Relaxed structures: amorphous SiO2/HfO2 with an oxide layer of 75% Nd and 25% Nb

Each slab has the added oxide between SiO2 below and HfO2 above. Learned potentials melted, quenched and relaxed it. DFT then relaxed only its middle, for up to 12 steps.

A slab (Hf24Nb2Nd6O110Si24), relaxed in r2SCAN:
166
Lattice="10.5 0 0 0 10.5 0 0 0 29" pbc="T T F"
O 7.79 6.24 5.128
O 10.41 6.859 5.119
O 4.939 6.402 5.18
O 6.233 4.165 5.354
O 9.533 4.225 5.459
O 2.525 7.428 5.503
O 0.733 9.463 5.49
O 2.498 0.951 5.668
Si 6.339 5.727 5.684
Si 9.263 5.832 5.711
O 10.414 1.648 5.775
O 7.831 2.153 5.75
Si 0.988 7.881 5.839
O 5.089 1.95 5.912
Si 1.001 0.464 6.116
Si 6.422 2.822 6.221
Si 9.294 2.764 6.184
Si 3.802 6.824 6.295
Si 3.625 1.691 6.58
O 2.949 3.075 7.067
O 3.467 5.588 7.329
O 6.349 5.993 7.29
O 9.305 6.053 7.335
O 4.55 7.909 7.26
O 0.857 7.606 7.441
O 0.977 0.293 7.722
O 1.061 4.887 7.678
O 3.947 0.714 7.814
O 9.174 3.035 7.808
O 6.599 3.22 7.808
O 7.126 8.416 7.765
Si 2.572 4.368 7.941
Si 5.906 7.375 7.995
Si 0.24 6.236 8.071
O 9.079 9.995 8.454
O 6.504 0.295 8.558
Si 7.905 3.385 8.785
Si 7.565 9.588 8.784
Si 4.964 0.466 9.042
Si 0.055 10.459 9.025
O 8.159 4.844 9.419
O 3.05 4.287 9.456
O 5.605 7.136 9.556
O 10.434 6.205 9.681
O 4.605 9.561 9.754
O 10.405 1.275 9.971
O 0.659 9.316 10.001
O 4.897 1.662 10.126
O 8.013 2.401 10.088
O 7.14 9.078 10.332
Si 9.367 5.209 10.433
Si 5.588 8.482 10.465
O 10.173 3.779 10.822
O 5.554 4.339 10.847
Si 3.997 4.482 10.764
Si 9.463 2.253 10.852
Si 4.336 1.845 11.642
O 3.36 3.214 11.644
O 3.337 5.749 11.576
Si 0.863 8.852 11.557
O 2.224 8.021 11.674
O 3.267 0.656 11.818
O 8.707 5.707 11.797
O 4.85 8.09 11.828
Si 3.516 7.249 12.22
O 10.059 8.23 12.242
O 9.203 1.838 12.364
O 1.055 10.203 12.514
O 5.37 2.044 12.832
Nd 6.825 3.852 12.772
Nd 1.523 3.99 12.923
O 6.173 6.135 12.996
Si 2.366 0.465 13.154
O 0.422 5.907 13.516
Nd 9.303 10.21 13.516
Nb 9.215 6.513 13.595
O 1.891 1.88 13.788
O 3.567 7.015 13.823
O 8.085 8.179 13.783
O 3.283 10.307 14.277
O 8.313 4.985 14.351
Nb 5.317 6.348 14.535
O 2.706 4.299 14.735
O 5.566 4.438 14.832
O 5.617 8.255 14.931
O 0.205 9.713 15.222
O 7.66 10.371 15.235
O 7.26 2.517 15.362
O 9.37 7.121 15.537
Nd 3.657 2.114 15.574
Hf 7.514 8.341 15.711
O 1.67 7.166 15.901
Nd 3.545 8.783 15.918
Si 7.314 1.134 16.232
Hf 7.279 4.383 16.174
O 6.743 6.43 16.167
Hf 2.48 5.398 16.372
O 4.176 6.378 16.502
Hf 0.155 8.335 16.492
O 5.793 0.861 16.835
O 2.925 0.33 16.907
O 2.577 3.45 17.188
O 8.466 1.265 17.332
O 8.793 8.836 17.33
O 8.808 4.532 17.431
O 5.547 8.679 17.637
O 5.817 4.421 17.68
Hf 5.513 6.732 18.141
O 1.666 8.75 18.076
O 1.721 5.594 18.309
Hf 2.27 0.259 18.719
Hf 5.497 0.045 18.798
O 4.044 1.636 18.923
O 1.013 1.795 18.908
O 7.446 6.88 18.977
Hf 1.881 3.625 19.086
Hf 8.847 5.334 19.18
O 3.857 6.963 19.2
O 10.189 7.001 19.248
O 6.645 1.644 19.339
Hf 5.426 3.2 19.295
Hf 8.774 8.523 19.299
Nd 9.114 1.57 19.407
Hf 1.932 7.28 19.417
O 3.696 9.764 19.745
O 3.656 4.201 19.828
O 10.486 4.211 19.797
O 7.182 9.695 19.761
O 10.301 9.881 19.753
O 7.212 4.301 19.861
O 1.854 3.027 21.424
O 5.352 3.026 21.424
O 8.852 3.026 21.426
O 1.851 8.276 21.426
O 5.353 8.276 21.428
O 8.852 8.277 21.428
O 1.854 0.302 21.62
O 5.355 0.301 21.62
O 8.852 0.3 21.625
O 8.854 5.55 21.624
O 1.856 5.552 21.618
O 5.352 5.551 21.621
Hf 0.104 4.438 21.909
Hf 3.604 4.437 21.909
Hf 7.102 4.438 21.909
Hf 0.103 9.687 21.912
Hf 3.603 9.688 21.91
Hf 7.103 9.687 21.914
Hf 1.855 1.774 23.008
Hf 5.354 1.772 23.008
Hf 8.853 1.773 23.009
Hf 1.855 7.022 23.008
Hf 5.353 7.022 23.01
Hf 8.854 7.022 23.01
O 0.104 0.625 23.435
O 3.605 0.625 23.434
O 7.102 0.625 23.439
O 0.104 3.064 23.379
O 3.603 3.066 23.381
O 7.099 3.064 23.38
O 0.106 5.872 23.434
O 3.604 5.875 23.437
O 7.102 5.876 23.434
O 0.103 8.312 23.383
O 3.599 8.316 23.38
O 7.103 8.315 23.385

A slab (Hf24Nb2Nd6O110Si24), relaxed in r2SCAN:
166
Lattice="10.5 0 0 0 10.5 0 0 0 29" pbc="T T F"
O 8.519 3.264 5.148
O 7.074 5.351 5.077
O 4.987 6.878 5.237
O 9.658 9.838 5.269
O 0.181 1.954 5.417
O 0.359 4.674 5.429
O 10.15 7.222 5.44
O 5.812 2.971 5.515
O 2.232 6.563 5.507
O 7.643 7.976 5.518
O 3.707 4.437 5.552
Si 7.146 3.866 5.746
Si 6.57 6.749 5.728
Si 9.993 3.36 5.84
Si 3.713 6.039 5.9
Si 9.18 8.419 5.944
Si 0.732 6.16 6.008
Si 0.029 0.477 6.068
O 3.584 1.677 6.16
Si 4.358 3.107 6.249
O 1.559 10.446 6.277
Si 2.772 0.63 7.119
O 6.54 6.491 7.316
O 7.267 3.893 7.37
O 9.779 0.637 7.513
O 9.819 3.483 7.451
O 3.912 6.239 7.504
O 0.684 6.24 7.638
O 9.44 8.628 7.563
O 3.672 9.899 7.72
O 4.418 3.445 7.819
O 2.139 1.494 8.347
Si 8.556 4.02 8.325
Si 5.299 6.483 8.328
O 8.817 5.601 8.648
Si 9.726 9.904 8.589
Si 10.381 5.932 8.999
O 4.86 7.958 9.017
Si 4.187 9.45 9.273
Si 4.459 3.978 9.366
O 5.391 5.324 9.427
O 8.414 9.813 9.499
O 8.287 3.029 9.583
O 0.461 10.26 9.563
Si 1.739 0.759 9.742
O 2.908 4.228 9.707
O 0.423 4.6 9.788
O 10.412 7.242 9.928
O 2.855 10.11 10.12
O 5.266 10.057 10.344
Si 1.613 3.789 10.54
O 5.015 3.133 10.626
O 1.454 2.112 10.668
Si 8.433 2.532 11.103
Si 8.65 9.958 11.072
O 9.1 1.026 11.325
Si 10.073 7.39 11.523
O 9.753 8.982 11.721
O 7.273 9.702 11.82
O 6.994 2.234 11.86
Si 5.628 9.572 11.894
O 9.295 3.526 11.99
O 8.884 6.45 11.998
Si 5.693 3.25 12.138
O 1.726 4.323 12.07
O 4.925 8.143 12.203
O 0.968 7.012 12.262
O 6.417 4.67 12.518
Si 1.408 5.65 13.074
O 5.287 10.457 13.204
O 4.703 2.817 13.318
Hf 8.508 4.981 13.356
Nd 7.937 0.826 13.716
Nd 4.99 6.417 13.691
Nd 0.545 2.567 13.831
O 0.098 5.052 13.846
O 2.749 6.087 13.812
O 2.443 1.211 13.925
Nd 3.015 9.525 13.927
O 7.374 9.026 14.285
O 10.064 0.438 14.364
O 8.458 3.275 14.453
O 7.222 6.277 14.497
O 9.458 7.324 14.994
Nb 3.74 2.246 15.117
O 2.336 3.521 15.142
Si 7.903 7.674 15.05
O 4.557 8.244 15.25
O 4.147 0.317 15.64
O 1.494 8.846 15.604
O 6.994 0.977 15.666
Hf 5.958 9.796 15.667
O 5.211 3.181 15.948
O 0.307 2.191 16.117
Hf 0.268 0.099 16.268
O 7.21 8.136 16.485
Nd 7.622 3.053 16.627
Hf 0.198 7.293 16.634
O 0.162 5.22 16.995
Hf 1.333 3.585 17.074
O 9.822 9.045 17.079
O 3.107 2.289 17.181
Nd 3.37 8.838 17.387
O 1.888 0.069 17.564
O 9.167 0.737 17.66
O 2.912 4.795 17.712
O 6.08 4.935 17.715
O 5.997 9.956 17.735
Hf 4.575 3.566 18.043
O 1.696 7.412 18.043
O 9.196 6.994 18.074
Hf 8.043 8.991 18.166
O 6.304 2.163 18.307
O 9.08 3.381 18.497
O 1.001 2.527 18.874
O 4.231 7.285 18.864
Hf 9.447 5.298 19.084
Hf 2.392 1.093 19.216
Hf 2.614 6.083 19.234
Nb 5.751 0.705 19.277
Hf 9.695 1.558 19.32
Hf 5.974 6.238 19.276
O 7.087 7.837 19.353
O 4.226 2.115 19.503
O 4.066 10.171 19.59
O 7.628 0.028 19.715
O 0.635 0.135 19.826
O 4.31 4.884 19.79
O 0.804 5.134 19.781
O 7.641 5.099 19.857
O 2.422 0.992 21.399
O 5.928 0.989 21.399
O 9.425 0.992 21.402
O 2.422 6.243 21.401
O 5.927 6.239 21.396
O 9.428 6.24 21.396
O 2.426 3.713 21.596
O 5.926 3.711 21.589
O 9.427 3.712 21.598
O 2.425 8.964 21.598
O 5.927 8.961 21.592
O 9.425 8.963 21.593
Hf 0.676 4.828 21.885
Hf 4.176 4.827 21.88
Hf 7.676 4.826 21.879
Hf 0.674 10.079 21.885
Hf 4.176 10.076 21.881
Hf 7.676 10.078 21.883
Hf 2.426 2.24 22.985
Hf 5.926 2.241 22.982
Hf 9.425 2.24 22.989
Hf 2.424 7.491 22.986
Hf 5.926 7.489 22.982
Hf 9.425 7.49 22.982
O 0.675 0.946 23.36
O 4.175 0.944 23.354
O 7.676 0.946 23.358
O 0.676 3.389 23.412
O 4.177 3.386 23.407
O 7.672 3.388 23.409
O 0.673 6.196 23.359
O 4.178 6.193 23.355
O 7.677 6.195 23.352
O 0.673 8.638 23.41
O 4.176 8.635 23.409
O 7.674 8.637 23.41

A slab (Hf24Nb2Nd6O110Si24), relaxed in r2SCAN:
166
Lattice="10.5 0 0 0 10.5 0 0 0 29" pbc="T T F"
O 1.726 0.815 5.061
O 8.563 4.352 5.115
O 8.873 7.211 5.194
O 9.904 9.843 5.182
O 4.494 1.259 5.26
O 7.326 1.817 5.385
O 9.898 2.016 5.419
O 2.766 3.223 5.442
Si 0.227 0.651 5.723
O 5.592 3.574 5.666
O 6.58 5.995 5.723
Si 2.967 1.622 5.753
Si 8.563 2.838 5.8
Si 8.208 5.837 5.771
Si 5.797 2.002 5.928
O 1.761 5.754 5.947
Si 9.53 8.482 6.01
Si 2.728 4.519 6.396
Si 5.654 4.928 6.532
O 0.451 7.987 6.564
O 4.114 5.325 6.657
Si 1.43 6.865 7.098
O 8.553 8.902 7.223
O 0.432 0.506 7.339
O 2.876 1.287 7.348
O 8.64 5.703 7.342
O 8.455 3.114 7.414
O 5.712 1.647 7.499
O 2.737 7.598 7.728
O 2.188 3.916 7.811
O 6.353 4.644 7.978
Si 7.969 4.474 8.188
Si 1.719 0.686 8.323
O 0.811 6.047 8.35
O 6.681 10.021 8.641
Si 8.082 9.222 8.721
O 2.729 10.015 8.848
Si 6.102 1.074 8.983
Si 1.474 4.718 9.019
Si 2.402 8.461 9.108
O 0.773 8.609 9.339
O 0.492 3.557 9.589
O 7.88 7.88 9.624
O 9.134 10.112 9.555
O 0.785 0.842 9.676
O 8.457 4.542 9.689
O 7.333 1.79 9.829
O 4.758 1.42 9.884
O 2.518 5.15 10.143
Si 0.051 9.76 10.216
O 3.074 7.943 10.449
Si 0.689 2.288 10.555
O 5.579 7.787 10.802
O 2.213 2.191 11.028
Si 7.164 7.613 11.081
Si 3.883 2.003 11.203
Si 8.114 1.961 11.266
O 9.789 2.031 11.265
Si 8.427 4.822 11.287
O 4.176 3.591 11.492
O 7.491 6.093 11.542
Si 3.116 4.822 11.62
Si 4.178 7.62 11.601
O 0.243 9.62 11.739
O 7.784 3.453 11.911
O 9.908 5.025 11.873
O 3.979 6.09 12.112
O 7.588 8.623 12.248
O 7.782 0.907 12.386
O 4.157 1.031 12.387
O 1.875 4.666 12.642
O 4.152 8.491 12.931
Nd 5.806 10.232 13.121
Si 0.354 5.021 13.257
Nd 9.565 8.761 13.485
O 0.099 6.516 13.876
O 0.036 3.783 14.217
Nd 8.656 2.31 14.406
O 10.038 0.28 14.52
O 6.209 1.621 14.466
O 6.38 6.942 14.886
Nd 3.91 7.252 15.078
O 5.509 9.746 15.333
O 2.143 5.685 15.371
O 7.801 4.376 15.487
O 4.709 4.817 15.485
O 1.885 8.512 15.635
Nd 2.695 3.479 15.716
O 9.782 8.377 15.77
Nb 6.394 5.458 15.906
Hf 0.658 6.834 16.035
Nb 5.946 0.866 16.145
O 1.949 1.185 16.068
Hf 0.661 10.181 16.08
O 7.889 1.383 16.264
O 4.492 1.995 16.672
O 4.516 7.177 17.382
O 9.739 6.193 17.469
O 9.73 10.394 17.63
O 7 6.193 17.663
Nd 8.32 8.369 17.685
O 1.676 6.946 17.808
O 6.874 10.358 17.814
O 2.082 3.091 17.878
O 9.669 3.092 17.869
O 4.257 10.029 17.899
Hf 2.981 1.207 18.034
O 7.049 3.153 18.049
O 1.732 9.964 17.981
Hf 8.392 1.458 18.292
Hf 8.482 4.711 18.28
Hf 3.135 8.348 18.316
O 4.658 4.859 19.206
Hf 5.647 6.576 19.343
O 4.567 1.536 19.38
Hf 0.677 3.173 19.396
Hf 0.538 6.53 19.446
O 9.842 8.3 19.356
Hf 5.674 3.216 19.513
Hf 0.363 10.08 19.495
Hf 5.667 10.091 19.454
O 9.847 1.348 19.728
O 9.806 4.857 19.723
O 6.996 8.365 19.697
O 1.868 1.327 19.821
O 4.489 8.26 19.786
O 7.094 1.281 19.922
O 1.768 4.892 19.924
O 7.142 4.949 19.913
O 1.824 8.324 19.955
O 0.689 3.107 21.542
O 5.939 3.107 21.548
O 0.687 6.609 21.543
O 5.936 6.61 21.548
O 0.686 10.107 21.543
O 5.935 10.108 21.549
O 3.217 3.108 21.742
O 8.466 3.109 21.745
O 3.215 6.608 21.742
O 8.464 6.611 21.746
O 3.214 10.109 21.743
O 8.463 10.109 21.746
Hf 2.103 1.359 22.026
Hf 7.353 1.359 22.034
Hf 2.104 4.857 22.027
Hf 7.354 4.859 22.032
Hf 2.102 8.358 22.027
Hf 7.351 8.36 22.035
Hf 4.689 3.107 23.132
Hf 9.941 3.108 23.13
Hf 4.687 6.607 23.132
Hf 9.94 6.609 23.13
Hf 4.686 10.108 23.133
Hf 9.94 10.108 23.13
O 0.735 1.359 23.498
O 5.983 1.358 23.505
O 0.735 4.856 23.497
O 5.984 4.858 23.502
O 0.735 8.359 23.5
O 5.983 8.358 23.507
O 3.542 1.359 23.555
O 8.794 1.359 23.558
O 3.543 4.858 23.556
O 8.796 4.861 23.558
O 3.542 8.358 23.554
O 8.795 8.36 23.559

A slab (Hf24Nb2Nd6O110Si24), relaxed in r2SCAN:
166
Lattice="10.5 0 0 0 10.5 0 0 0 29" pbc="T T F"
O 9.453 1.031 5.073
O 2.692 1.472 5.086
O 0.976 9.902 5.065
O 3.265 4.152 5.308
O 4.354 6.725 5.332
O 9.105 8.671 5.272
O 3.424 9.337 5.258
O 8.498 3.562 5.455
Si 9.963 10.041 5.585
O 0.69 3.065 5.704
O 5.934 4.643 5.743
Si 2.359 10.477 5.681
Si 2.338 2.895 5.836
O 8.193 6.123 5.799
Si 9.647 2.476 5.868
Si 4.397 5.188 5.946
Si 4.208 8.184 6.078
Si 7.524 4.675 6.183
Si 8.807 7.499 6.405
O 5.645 8.907 6.357
O 9.979 10.101 7.207
O 2.252 0.192 7.313
O 10.143 7.243 7.268
O 9.347 2.107 7.431
O 2.799 2.696 7.392
O 3.351 7.867 7.432
O 3.961 5.355 7.515
O 7.769 8.031 7.512
Si 6.704 9.219 7.542
O 7.481 0.161 7.559
O 7.533 4.379 7.77
Si 9.003 0.622 7.988
Si 2.952 1.328 8.257
Si 3.072 6.487 8.267
O 1.5 6.109 8.4
O 4.458 0.77 8.521
Si 0.193 7.028 8.756
O 5.913 9.156 8.937
O 0.146 8.558 9.331
Si 7.295 4.197 9.386
O 9.089 0.195 9.554
Si 4.948 10.211 9.666
O 2.578 1.662 9.752
O 6.355 2.941 9.764
O 10.011 5.947 9.773
O 3.518 6.752 9.815
O 0.67 3.303 9.982
O 8.7 3.743 10.044
O 6.852 5.562 10.16
Si 10.241 9.809 10.309
Si 10.084 4.437 10.399
O 3.865 9.32 10.469
Si 1.365 2.015 10.707
O 0.655 0.565 10.818
O 5.737 0.591 10.784
Si 3.286 7.891 11.011
Si 6.061 2.187 11.217
O 1.7 8.238 11.213
O 6.735 7.982 11.325
Si 6.953 6.43 11.565
O 9.83 9.104 11.741
O 4.892 3.003 11.922
O 10.309 4.57 12.01
O 1.928 2.542 12.12
O 7.341 1.865 12.181
O 8.412 6.248 12.317
O 3.707 7.172 12.355
Si 0.698 8.418 12.473
Nd 3.774 4.853 12.554
Nd 7.022 9.806 12.56
O 5.993 5.717 12.687
Si 9.777 5.766 13.015
O 0.363 6.944 13.062
O 5.068 0.162 13.527
Si 1.629 2.499 13.731
O 1.266 9.258 13.661
Nd 8.438 3.05 13.892
O 0.101 2.1 14.02
O 6.244 8.206 14.175
O 2.269 3.882 14.274
O 2.481 1.358 14.499
O 9.62 5.103 14.454
O 8.422 9.795 14.72
O 4.14 5.526 14.755
Hf 6.095 6.123 14.753
O 6.804 4.305 15.034
Nb 4.253 0.541 15.067
Nd 0.488 0.032 15.313
O 7.866 6.971 15.741
Nb 7.229 8.785 15.704
O 3.086 9.745 15.699
O 8.095 2.158 15.816
O 4.775 2.308 15.795
Nd 2.889 7.51 15.793
Hf 3.368 3.965 16.154
O 5.692 10.097 16.165
O 0.3 8.385 16.368
O 5.306 7.104 16.461
Hf 6.634 3.068 16.733
Nd 9.913 6.196 16.658
O 2.073 5.466 16.866
O 5.021 4.475 17.209
O 0.966 0.454 17.581
O 2.517 2.982 17.655
O 7.36 8.845 17.659
O 7.534 4.698 17.799
O 2.338 8.192 17.923
O 6.77 1.361 18.018
Hf 5.654 6.163 18.224
Hf 5.619 10.149 18.251
Hf 0.512 9.106 18.357
O 3.963 0.602 18.58
O 10.386 4.954 18.569
O 9.676 7.534 18.649
Hf 1.845 4.762 18.945
O 5.041 8.235 18.874
Hf 2.186 1.312 18.986
O 9.449 2.638 19.134
O 3.893 5.916 19.092
O 9.359 10.043 19.311
Hf 8.157 1.268 19.523
Hf 8.566 4.37 19.503
Hf 8.119 8.354 19.492
Hf 3.212 7.801 19.604
O 7.102 6.491 19.771
O 1.722 9.865 19.894
O 1.646 3.02 19.98
O 7.092 3.031 20.034
O 1.626 6.526 19.997
O 6.812 10.023 19.969
O 2.897 1.234 21.611
O 8.147 1.234 21.613
O 2.896 4.728 21.609
O 8.146 4.73 21.614
O 2.895 8.233 21.607
O 8.144 8.232 21.612
O 0.368 1.237 21.808
O 5.618 1.229 21.801
O 0.367 4.732 21.805
O 5.618 4.726 21.806
O 0.367 8.233 21.807
O 5.617 8.228 21.803
Hf 1.486 2.985 22.096
Hf 6.736 2.978 22.094
Hf 1.481 6.482 22.091
Hf 6.732 6.478 22.095
Hf 1.483 9.984 22.093
Hf 6.734 9.979 22.094
Hf 4.15 1.228 23.195
Hf 9.399 1.233 23.198
Hf 4.147 4.726 23.195
Hf 9.399 4.73 23.198
Hf 4.145 8.227 23.192
Hf 9.395 8.231 23.197
O 0.047 2.984 23.624
O 2.855 2.982 23.571
O 5.297 2.975 23.62
O 8.104 2.982 23.571
O 0.043 6.481 23.62
O 2.851 6.483 23.562
O 5.292 6.476 23.619
O 8.101 6.485 23.57
O 0.044 9.983 23.619
O 2.853 9.979 23.566
O 5.294 9.978 23.616
O 8.102 9.982 23.569

A slab (Hf24Nb2Nd6O110Si24), relaxed in r2SCAN:
166
Lattice="10.5 0 0 0 10.5 0 0 0 30" pbc="T T F"
O 9.097 1.572 5.445
O 8.231 4.339 5.533
O 7.171 6.848 5.535
O 8.261 9.441 5.59
O 0.413 10.182 5.834
Si 9.341 0.075 6.096
Si 8.939 3.014 6.236
O 5.529 4.785 6.205
Si 7.1 5.345 6.215
Si 7.196 8.347 6.222
O 5.653 8.899 6.24
O 3.192 10.084 6.186
O 5.599 0.946 6.419
O 10.487 3.394 6.747
O 2.897 3.779 6.658
Si 4.717 10.113 6.806
Si 1.708 10.411 6.817
O 1.726 1.472 7.256
O 7.702 2.66 7.26
Si 1.526 3.075 7.321
Si 4.393 4.19 7.263
Si 6.295 1.896 7.557
O 9.164 0.213 7.713
O 7.541 5.536 7.775
O 7.702 8.119 7.752
O 5.116 2.912 7.959
O 1.435 9.415 8.074
O 4.487 10.1 8.415
O 4.138 5.215 8.496
O 6.744 0.899 8.749
Si 7.386 6.855 8.718
O 1.603 3.578 8.854
Si 8.28 0.438 9.034
O 5.848 6.997 9.217
O 8.998 1.716 9.697
Si 1.455 9.189 9.659
Si 4.93 5.786 9.826
O 8.421 6.773 9.935
O 0.808 7.782 10.044
Si 4.283 10.043 10.001
O 8.128 9.814 10.197
O 2.951 9.176 10.256
Si 1.233 3.903 10.382
O 0.568 10.354 10.362
O 3.986 1.008 10.645
O 5.846 4.675 10.649
O 5.557 9.31 10.646
O 10.163 3.724 10.739
O 1.455 5.435 10.742
O 3.987 6.52 10.88
Si 9.185 2.498 11.074
O 2.22 2.967 11.236
Si 0.944 6.833 11.345
Si 7.002 9.513 11.332
Si 8.462 6.844 11.548
O 7.744 3.009 11.63
Si 3.069 1.708 11.794
Si 0.452 0.219 11.936
Si 6.787 4.325 11.962
O 9.983 6.83 12.048
O 9.944 1.52 12.126
O 7.547 8.118 12.054
O 7.744 5.597 12.231
O 1.954 0.698 12.413
Si 3.567 6.615 12.455
O 2.042 7.261 12.455
O 6.726 10.436 12.602
O 4.013 2.228 12.98
O 3.512 5.128 13.025
O 10.498 9.68 13.031
O 6.157 3.969 13.388
O 4.516 7.521 13.37
Nd 6.253 1.765 14.005
Hf 3.418 3.676 14.332
Nd 6.116 8.729 14.253
O 9.691 4.196 14.542
O 4.712 0.035 14.659
O 8.329 0.567 14.759
O 1.684 2.651 14.773
Nd 0.275 0.484 14.874
O 2.261 5.088 15.466
O 2.154 9.662 15.508
O 4.744 3.115 15.613
Nb 0.575 4.021 15.675
Si 3.706 9.993 15.809
Nd 2.231 7.274 16.233
O 4.304 8.491 16.215
Nd 8.016 4.13 16.29
O 7.105 2.146 16.406
O 6.748 9.181 16.488
Hf 7.976 0.212 16.626
O 10.15 2.563 16.611
O 9.824 9.691 16.616
O 10.398 5.625 16.658
O 3.999 0.278 17.215
Nd 5.066 2.37 17.775
Hf 5.266 9.199 18.143
O 6.416 4.49 18.196
O 3.638 7.041 18.186
O 6.393 0.396 18.328
O 3.843 4.337 18.32
O 1.117 7.667 18.261
O 8.972 0.709 18.405
O 1.096 4.01 18.442
O 9.008 4.08 18.372
O 9.084 7.54 18.402
O 1.034 0.581 18.459
O 6.179 7.353 18.456
Hf 10.226 9.327 18.587
Hf 10.296 2.333 18.744
Hf 10.23 5.836 18.701
Nb 4.956 5.773 18.907
O 3.588 9.34 19.52
O 3.489 2.138 19.615
Hf 2.407 0.497 19.895
Hf 2.496 3.955 19.869
Hf 7.629 4.041 19.928
Hf 2.438 7.57 19.867
Hf 7.685 7.601 19.907
Hf 7.59 0.627 19.959
O 8.81 9.367 20.079
O 8.859 2.367 20.209
O 8.768 5.799 20.18
O 6.326 2.368 20.276
O 1.091 5.889 20.273
O 1.1 9.229 20.348
O 6.283 9.26 20.283
O 1.087 2.322 20.398
O 6.244 5.743 20.413
O 3.658 5.803 20.358
O 2.201 0.552 22.013
O 7.453 0.559 22.02
O 7.454 4.05 22.02
O 2.204 4.056 22.014
O 2.203 7.554 22.018
O 7.453 7.554 22.019
O 4.926 0.555 22.209
O 10.174 0.553 22.209
O 4.926 4.053 22.213
O 10.176 4.055 22.211
O 4.927 7.553 22.213
O 10.174 7.554 22.212
Hf 0.79 2.304 22.495
Hf 6.043 2.304 22.505
Hf 0.791 5.805 22.501
Hf 6.04 5.803 22.503
Hf 0.791 9.304 22.499
Hf 6.04 9.305 22.5
Hf 3.454 0.552 23.599
Hf 8.706 0.553 23.603
Hf 3.454 4.052 23.601
Hf 8.706 4.053 23.604
Hf 3.455 7.552 23.602
Hf 8.705 7.553 23.603
O 2.16 2.305 23.968
O 4.601 2.301 24.027
O 7.411 2.307 23.983
O 9.854 2.303 24.024
O 2.16 5.804 23.976
O 4.601 5.802 24.027
O 7.411 5.805 23.976
O 9.852 5.804 24.027
O 2.16 9.308 23.974
O 4.601 9.303 24.024
O 7.41 9.307 23.974
O 9.852 9.304 24.027
